Relaxed surfaces of K2PtN3Cl3O6 (P21/m)

Miller indices refer to the conventional cell with roughly a = 6.8 Å, b = 7.8 Å, c = 11.1 Å, beta = 101.0°. A slab's termination, or an adsorbate's site, needn't be the most stable one. Unless it was free, the lattice is the bulk crystal's, which may come from another functional.

A (101) slab (18 Cl, 12 K, 18 N, 36 O and 6 Pt atoms), relaxed in r2SCAN+rVV10:
90
Lattice="7.5015 0 0 0 13.5635 0 0 0 32.7788" pbc="T T F"
O 5.626 13.143 7.726
O 5.626 11.221 8.692
N 5.626 12.444 8.703
Cl 3.937 1.279 9.698
Cl 7.315 1.279 9.698
Cl 1.875 4.37 10.082
K 5.626 8.965 10.143
K 5.626 3.804 10.537
Pt 5.626 13.434 10.541
O 4.24 6.321 10.646
O 7.013 6.321 10.646
O 4.143 11.025 11.063
O 7.109 11.025 11.063
N 0.414 6.842 11.277
N 3.337 6.842 11.277
N 4.146 12.226 11.312
N 7.106 12.226 11.312
O 0.493 8.055 11.421
O 3.258 8.055 11.421
O 0.464 12.736 12.012
O 3.287 12.736 12.012
K 1.875 1.584 12.097
Pt 1.875 5.635 12.076
Cl 5.626 1.159 12.576
K 1.875 10.192 12.564
O 5.626 9.22 12.849
Cl 0.202 4.198 12.932
Cl 3.549 4.198 12.932
O 5.626 7.267 13.738
N 5.626 8.484 13.819
N 1.875 6.64 13.895
O 1.875 7.862 13.945
Cl 3.933 10.9 14.833
Cl 7.319 10.9 14.833
O 1.875 5.93 14.879
Cl 1.875 0.381 15.094
K 5.626 4.912 15.182
K 5.626 13.498 15.481
O 4.227 2.335 15.699
O 7.025 2.335 15.699
Pt 5.626 9.451 15.657
O 4.213 7.03 16.185
O 7.039 7.03 16.185
N 0.408 2.842 16.367
N 3.343 2.842 16.367
N 4.159 8.226 16.412
N 7.093 8.226 16.412
O 0.462 4.037 16.594
O 3.288 4.037 16.594
Pt 1.875 1.617 17.122
O 0.476 8.732 17.08
O 3.275 8.732 17.08
K 1.875 11.132 17.297
K 1.875 6.155 17.597
Cl 5.626 10.687 17.685
Cl 0.182 0.167 17.946
Cl 3.569 0.167 17.946
O 5.626 5.138 17.899
O 5.626 3.206 18.834
N 5.626 4.427 18.883
N 1.875 2.583 18.96
O 1.875 3.801 19.04
Cl 3.953 6.869 19.846
Cl 7.3 6.869 19.846
O 1.875 1.847 19.929
K 5.626 0.875 20.215
Cl 1.875 9.909 20.203
Pt 5.626 5.433 20.703
K 5.626 9.483 20.682
O 4.215 11.895 20.767
O 7.037 11.895 20.767
O 4.244 3.012 21.357
O 7.009 3.012 21.357
N 4.165 4.225 21.501
N 7.088 4.225 21.501
N 0.395 12.405 21.467
N 3.356 12.405 21.467
O 0.393 0.043 21.716
O 3.358 0.043 21.716
O 0.489 4.746 22.133
O 3.262 4.746 22.133
K 1.875 7.263 22.241
Pt 1.875 11.197 22.237
K 1.875 2.102 22.636
Cl 5.626 6.698 22.697
Cl 0.186 9.788 23.081
Cl 3.564 9.788 23.081
N 1.875 12.187 24.076
O 1.875 13.409 24.087
O 1.875 11.488 25.053

A (011) slab (12 Cl, 8 K, 12 N, 24 O and 4 Pt atoms), relaxed in r2SCAN+rVV10:
60
Lattice="6.4596 0 0 1.9706 13.0066 0 0 0 26.1867" pbc="T T F"
O 5.046 6.007 7.682
O 4.833 3.893 7.991
K 5.812 8.661 8.018
O 7.9 10.818 7.956
N 4.624 5.049 8.304
Cl 4.525 11.525 8.299
K 3.573 1.521 8.586
O 1.52 7.051 8.566
Cl 1.751 4.077 8.904
O 3.359 8.097 8.917
Cl 0.214 0.771 8.956
N 2.653 7.101 8.993
N 1.651 10.648 9.138
O 7.571 9.772 9.801
Pt 3.408 5.417 9.936
Pt 3.003 11.855 10.097
O 5.645 7.183 10.23
N 4.893 6.484 10.891
O 5.01 10.051 10.931
Cl 4.202 3.484 11.073
N 3.818 10.23 11.099
Cl 2.629 0.222 11.201
N 8.128 12.252 11.623
K 0.837 2.866 11.715
Cl 1.925 5.86 11.749
O 3.128 9.537 11.823
O 6.015 0.413 11.95
O 5.012 6.357 12.098
K 6.994 8.66 12.219
O 7.51 11.345 12.151
O 5.409 10.287 14.036
K 5.925 12.973 13.968
O 5.937 2.269 14.088
O 4.934 8.213 14.236
Cl 2.564 2.766 14.438
O 3.332 12.095 14.364
K 3.652 5.76 14.471
N 4.791 9.381 14.563
Cl 1.86 8.404 14.986
Cl 6.747 5.142 15.113
N 2.642 11.402 15.088
N 6.056 2.142 15.296
O 7.909 11.581 15.255
O 5.304 1.443 15.957
Pt 3.457 9.777 16.09
Pt 1.081 3.209 16.251
O 5.348 11.861 16.386
N 4.809 10.984 17.048
N 1.836 1.525 17.193
Cl 4.275 7.855 17.23
O 1.13 0.529 17.27
Cl 2.738 4.549 17.282
O 2.969 1.574 17.621
K 7.376 7.105 17.6
N 6.325 3.576 17.883
Cl 1.935 10.107 17.888
O 6.116 4.732 18.195
O 5.019 10.814 18.231
K 7.107 12.971 18.169
O 5.903 2.618 18.505

A (111) slab (18 Cl, 12 K, 18 N, 36 O and 6 Pt atoms), relaxed in r2SCAN+rVV10:
90
Lattice="9.8995 0 0 -4.3985 12.3979 0 0 0 29.8016" pbc="T T F"
O 5.717 4.305 7.742
N 6.206 4.73 8.752
O 4.668 8.047 8.784
Cl 7.111 1.67 8.857
O 6.534 5.889 8.957
Cl 3.121 10.616 9.377
N 3.959 7.609 9.653
O 3.649 6.436 9.787
Cl 4.231 2.728 10.088
O -1.021 5.023 10.125
Pt 6.489 3.41 10.317
N 8.494 3.896 10.405
O 0.996 7.365 10.402
K -1.906 7.579 10.511
K 0.709 12.178 10.649
O -0.619 3.005 10.689
N 1.304 8.513 10.682
O 0.474 9.415 10.718
K 1.837 4.667 10.75
K 9.191 0.267 11.136
Pt 3.279 8.975 11.066
Cl 5.557 9.535 11.44
N 5.971 4.848 11.701
O 1.518 1.756 11.96
O 6.781 5.726 11.975
Cl 6.715 1.906 12.188
O 4.9 4.743 12.268
O 2.733 6.561 12.481
N 3.364 7.598 12.594
Cl 2.631 10.618 12.702
O 0.227 5.415 12.881
Cl -1.515 11.538 12.918
N 2.047 2.149 12.984
O 2.471 3.283 13.115
O 4.006 7.872 13.596
Cl -1.187 8.013 13.592
N -0.378 4.964 13.833
O -0.633 3.784 13.98
Cl -0.024 0.186 14.258
Pt 2.256 0.798 14.526
K 6.082 9.482 14.612
K 3.741 5.1 14.675
O 5.059 0.409 14.752
N 4.233 1.305 14.771
O 4.531 2.476 14.932
O 6.664 4.665 14.869
N 6.962 5.836 15.03
K 7.454 2.041 15.126
O 6.136 6.732 15.05
K 0.714 10.057 15.19
Pt -0.96 6.343 15.275
Cl 1.32 6.955 15.544
O 1.928 3.357 15.822
N 1.674 2.177 15.969
Cl -1.916 11.525 16.21
O 2.79 11.666 16.206
O -1.176 3.858 16.686
N -0.751 4.992 16.817
O 1.068 1.725 16.921
Cl -1.588 8 16.883
Cl 4.165 8.921 17.099
N 3.432 11.94 17.208
O 8.462 0.579 17.321
O 6.295 2.397 17.534
Cl 4.48 5.235 17.614
O 4.414 1.414 17.827
O -0.222 5.385 17.842
N 5.224 2.293 18.1
Cl 1.239 10.003 18.362
K 2.004 6.873 18.666
Pt 3.518 10.563 18.736
K -0.542 2.474 19.051
O 1.914 4.136 19.112
O -3.577 10.124 19.084
N 5.492 11.026 19.119
K 6.088 7.36 19.152
K -1.198 11.96 19.291
N 2.701 3.244 19.396
O -4.1 12.173 19.4
Pt 4.706 3.73 19.485
O 2.316 2.118 19.676
Cl 6.964 4.413 19.713
O 7.546 0.705 20.015
N 2.837 11.929 20.148
Cl 3.675 8.922 20.424
O 4.661 1.252 20.845
Cl 4.084 5.471 20.944
N 4.989 2.411 21.049
O 2.128 11.491 21.017
O 5.478 2.835 22.06

A (100) slab (12 Cl, 8 K, 12 N, 24 O and 4 Pt atoms), relaxed in r2SCAN+rVV10:
60
Lattice="7.5015 0 0 0 10.8066 0 0 0 26.703" pbc="T T F"
K 1.875 0.955 7.923
O 0.485 9.502 7.872
O 3.266 9.502 7.872
O 4.228 7.591 7.982
O 7.024 7.591 7.982
N 0.407 8.36 8.288
N 3.344 8.36 8.288
O 5.626 0.368 8.411
Cl 1.875 5.605 8.378
K 5.626 5.468 9.033
Cl 3.925 2.8 9.381
Cl 7.328 2.8 9.381
N 5.626 0.176 9.605
Pt 1.875 7.659 9.558
O 5.626 9.882 10.132
O 1.875 10.492 10.206
N 1.875 9.375 10.709
Pt 5.626 1.892 10.786
Cl 0.188 6.779 10.999
Cl 3.563 6.779 10.999
K 1.875 4.162 11.486
O 1.875 9.191 11.908
N 4.159 1.169 12.028
N 7.093 1.169 12.028
Cl 5.626 3.945 12.024
O 4.211 0.011 12.4
O 7.041 0.011 12.4
O 0.475 1.936 12.371
O 3.276 1.936 12.371
K 5.626 8.497 12.577
K 1.875 10.76 14.126
O 4.225 6.515 14.332
O 7.027 6.515 14.332
O 0.46 8.44 14.303
O 3.291 8.44 14.303
Cl 1.875 4.505 14.679
N 0.408 7.282 14.675
N 3.342 7.282 14.675
O 5.626 10.067 14.795
K 5.626 4.289 15.217
Cl 3.939 1.671 15.704
Cl 7.313 1.671 15.704
Pt 1.875 6.559 15.917
N 5.626 9.883 15.994
O 5.626 8.765 16.497
O 1.875 9.375 16.571
Pt 5.626 0.792 17.145
N 1.875 8.275 17.098
Cl 0.174 5.651 17.322
Cl 3.577 5.651 17.322
K 1.875 2.982 17.67
Cl 5.626 2.846 18.325
O 1.875 8.082 18.292
N 4.158 0.091 18.415
N 7.095 0.091 18.415
O 0.477 0.86 18.721
O 3.273 0.86 18.721
K 5.626 7.496 18.78
O 4.235 9.755 18.831
O 7.017 9.755 18.831

A (110) slab (18 Cl, 12 K, 18 N, 36 O and 6 Pt atoms), relaxed in r2SCAN+rVV10 with the first 42 atoms held:
90
Lattice="9.8995 0 0 1.2859 10.7298 0 0 0 30.987" pbc="T T F"
O 3.135 10.555 12.088
N 5.874 8.773 12.232
Cl 7.437 1.956 12.627
O 2.781 1.657 12.687
K 4.726 3.648 12.858
O 10.328 10.068 12.994
O 5.081 8.667 13.146
K 9.398 4.357 13.282
Cl 6.687 6.048 13.513
O 1.443 6.348 13.453
N 9.536 9.961 13.908
O 2.375 8.18 14.052
N 1.973 7.055 14.293
O 9.082 8.896 14.292
O 4.907 1.402 14.5
N 5.711 0.535 14.797
Pt 7.707 1.026 14.798
Cl 10 1.649 14.813
K 3.809 10.369 14.877
O 6.666 10.132 15.099
Cl 2.729 4.164 15.272
Cl 7.18 3.159 15.715
O 4.529 7.922 15.888
K 7.386 7.684 16.11
Cl 9.808 5.674 16.174
Pt 2.202 6.298 16.189
N 4.198 6.788 16.19
O 5.002 5.922 16.487
N 7.936 0.269 16.694
O 2.113 9.157 16.695
O 8.819 9.874 16.935
N 1.658 8.092 17.079
O 8.466 0.976 17.534
Cl 3.222 1.275 17.475
K 0.511 2.967 17.705
O 6.113 9.387 17.841
O 10.766 7.985 17.993
K 5.183 3.676 18.129
O 7.128 5.667 18.3
Cl 2.472 5.367 18.36
N 5.321 9.28 18.755
O 8.06 7.498 18.899
Cl 1.923 2.637 7.776
O 4.676 10.677 8.112
O 5.428 7.118 8.649
K 3.911 4.855 8.735
O 6.653 8.806 9.147
N 3.928 10.603 9.055
N 6.111 7.757 9.427
O 3.514 9.555 9.531
O 9.203 2.121 9.578
N 9.988 1.239 9.845
Pt 2.096 1.691 9.928
Cl 4.425 2.196 10.044
O 9.644 0.076 10.058
K 6.798 0.245 10.055
Cl 6.852 4.867 10.371
Cl 1.615 3.846 10.871
O 8.763 8.539 10.922
Pt 6.383 6.983 11.329
N 8.393 7.426 11.278
K 1.724 8.421 11.277
Cl 4.091 6.387 11.411
O 9.181 6.555 11.594
N 2.264 0.946 11.838
O 6.348 9.837 11.86
N 7.645 6.377 19.149
O 4.847 8.217 19.127
O 0.727 0.769 19.393
Cl 5.818 0.937 19.576
Pt 3.526 0.341 19.658
K 9.471 9.633 19.71
N 2.802 10.627 19.709
Cl 8.294 3.477 20.116
O 2.432 9.515 20.065
Cl 3.057 2.457 20.616
Cl 5.484 5.128 20.943
K 3.111 7.079 20.932
O 10.165 7.247 20.929
Pt 7.813 5.633 21.059
N 9.82 6.085 21.142
O 0.706 5.203 21.409
O 7.681 8.498 21.456
N 5.084 10.297 21.56
O 4.542 9.247 21.84
N 7.266 7.45 21.932
O 4.481 0.206 22.338
K 5.998 2.469 22.252
O 6.519 7.377 22.875
Cl 7.986 4.687 23.211

A (001) slab (6 Cl, 4 K, 6 N, 12 O and 2 Pt atoms), relaxed in r2SCAN+rVV10:
30
Lattice="6.4596 0 0 0 7.5015 0 0 0 25.4242" pbc="T T F"
Cl 0.198 1.875 7.857
K 0.816 5.626 7.985
Cl 2.604 0.183 9.444
Cl 2.604 3.567 9.444
O 5.931 4.224 9.779
O 5.931 7.028 9.779
Pt 1.056 1.875 10.066
N 6.163 0.415 10.584
N 6.163 3.335 10.584
K 3.907 5.626 11.487
O 5.618 0.467 11.67
O 5.618 3.284 11.67
N 1.911 1.875 11.969
O 3.126 1.875 11.987
O 1.297 5.626 12.447
O 1.222 1.875 12.977
O 5.852 5.626 13.438
N 0.608 5.626 13.456
O 3.36 4.218 13.754
O 3.36 7.034 13.754
K 5.071 1.875 13.937
N 2.815 4.166 14.84
N 2.815 7.086 14.84
Pt 1.462 5.626 15.358
O 3.047 0.474 15.645
O 3.047 3.277 15.645
Cl 6.374 3.934 15.981
Cl 6.374 7.318 15.981
K 1.702 1.875 17.439
Cl 2.321 5.626 17.568

A (011) slab (18 Cl, 12 K, 18 N, 36 O and 6 Pt atoms), relaxed in r2SCAN+rVV10 with the first 36 atoms held:
90
Lattice="6.4596 0 0 1.9706 13.0066 0 0 0 32.3148" pbc="T T F"
O 4.998 6.527 12.109
O 7.569 11.403 12.123
K 7.022 8.719 12.279
K 5.897 12.914 13.908
O 5.951 2.099 14.078
O 5.35 10.229 14.064
Cl 2.606 2.714 14.448
K 3.647 5.705 14.406
O 4.998 8.145 14.401
O 3.298 12.14 14.454
N 4.788 9.32 14.648
Cl 6.708 5.013 14.895
N 2.601 11.322 15.032
O 7.847 11.34 15.019
Cl 1.883 8.288 15.104
N 6.161 1.939 15.268
O 5.599 1.084 15.929
Pt 3.434 9.769 16.128
Pt 1.055 3.183 16.187
O 5.35 11.868 16.386
N 4.788 11.013 17.047
Cl 2.606 4.664 17.211
N 1.888 1.63 17.283
O 3.102 1.613 17.295
Cl 4.241 7.939 17.42
N 6.161 3.633 17.666
O 1.191 0.812 17.86
O 5.951 4.808 17.914
K 7.301 7.247 17.909
Cl 1.883 10.239 17.867
O 4.998 10.853 18.237
O 5.599 2.723 18.251
K 5.051 0.039 18.407
K 3.927 4.234 20.036
O 3.379 1.549 20.192
O 5.951 6.426 20.206
O 5.101 6.044 7.688
O 7.999 10.785 7.917
O 4.909 3.936 8.048
K 5.871 8.688 7.975
N 4.686 5.097 8.331
Cl 4.621 11.543 8.315
O 1.566 7.087 8.528
K 3.648 1.564 8.606
Cl 0.276 0.772 8.852
Cl 1.818 4.113 8.922
O 3.399 8.146 8.874
N 2.697 7.15 8.963
N 1.715 10.654 9.11
O 7.605 9.811 9.789
Pt 3.45 5.489 9.943
Pt 3.045 11.892 10.063
O 5.678 7.27 10.224
N 4.91 6.598 10.893
O 5.059 10.153 11.006
Cl 4.243 3.585 11.132
N 3.855 10.291 11.116
Cl 2.614 0.309 11.186
N 8.139 12.312 11.548
Cl 1.933 5.941 11.723
O 5.964 0.48 11.81
K 0.846 2.943 11.755
O 3.155 9.569 11.802
O 1.334 3.383 20.513
O 4.984 12.472 20.504
Cl 2.556 7.011 20.591
K 3.643 10.009 20.56
N 2.809 0.64 20.766
Cl 8.335 12.643 21.129
N 0.634 2.661 21.199
Cl 6.706 9.367 21.183
O 5.889 2.799 21.309
N 6.038 6.354 21.421
O 5.27 5.682 22.091
Pt 1.444 1.061 22.252
Pt 7.498 7.463 22.371
O 3.344 3.142 22.525
N 2.774 2.298 23.205
O 1.09 4.806 23.441
N 1.792 5.803 23.352
Cl 2.671 8.84 23.393
Cl 4.213 12.18 23.463
K 7.301 11.388 23.709
O 2.923 5.865 23.787
Cl 6.328 1.41 24
N 6.263 7.855 23.983
K 5.077 4.264 24.34
O 6.04 9.016 24.266
O 2.95 2.167 24.398
O 5.848 6.909 24.627
